Crystal record: YAg3P (P4mm)

YAg3P was derived from YPt3P (P4mm; itself a constructed crystal) by replacing Pt by Ag.

How was it computed?
Structure relaxed by r2SCAN in our DFT code. Relaxed separately: PBEsol (our DFT code).

Computing times, on virtual CPUs of a shared AMD EPYC server
Method | k-points | One run
r2SCAN (our DFT code) | 9×9×6 | 46 s on 1 CPU
PBEsol (our DFT code) | 9×9×6 | 33 s on 1 CPU
mBEEF (VASP) | 9×9×6 | not given
rSCAN (VASP) | 9×9×6 | not given
HSE06 (our DFT code) | 7×7×5 | 90 s on 2 CPUs
One run is the wall time to compute the 5-atom cell from scratch, at fixed geometry with those k-points, plus any analysis of its bands, orbitals and charges, which differs between methods.

The formation energy's elemental references include orthorhombic P. The plasma energy is the unscreened one, from the bands' slopes on the Fermi surface, which was sampled on a fine grid of its own, and not on the k-mesh. It is not the plasmon's energy, which is shifted by transitions between bands. Among metals that have been measured, Drude fits to optical data mostly come within 10% of such values for simple and noble metals. They are up to about 40% lower for transition metals and their compounds, and lower still for strongly correlated ones. The mean over directions is a root mean square. The product ρλ of resistivity and mean free path follows from the Fermi surface alone, which was sampled on a fine grid of its own, and not on the k-mesh. It assumes one mean free path λ for all electrons, and gives neither ρ nor λ by itself. The smaller it is, the less resistivity a thin film's or wire's surfaces add. As a guide to real films it is rough: among metals that have been measured, fits to resistivity against thickness match it for some, and are larger for most, at times tenfold. The mean over directions is a harmonic one.

Where are the atoms?
data_YAg3P
_symmetry_space_group_name_H-M 'P4mm'
_symmetry_Int_Tables_number 99
_cell_length_a 3.944
_cell_length_b 3.944
_cell_length_c 6.358
_cell_angle_alpha 90
_cell_angle_beta 90
_cell_angle_gamma 90
loop_
_atom_site_label
_atom_site_fract_x
_atom_site_fract_y
_atom_site_fract_z
P1 0.5 0.5 0.8062
Y1 0 0 0.9349
Ag1 0.5 0.5 0.1946
Ag2 0 0.5 0.4998

What does the calculation predict?
Formation energy (eV/atom): r2SCAN gives −0.419, PBEsol gives −0.407
Volume per atom (Å³): r2SCAN gives 19.78, PBEsol gives 18.93
Drude plasma energy (mean over directions), in eV: r2SCAN gives 4.54, PBEsol gives 4.57
Resistivity times mean free path, ρλ (mean over directions), in 10⁻¹⁶ Ω m²: r2SCAN gives 17.3, PBEsol gives 16.1

It has no band gap in r2SCAN. It has none in HSE06 either.

What is known of its stability?
At 0 K, PBEsol finds an imaginary vibration in a supercell of 90 atoms, which may only come from too few k-points, though PBEsol in the program VASP finds no imaginary vibration at the zone centre.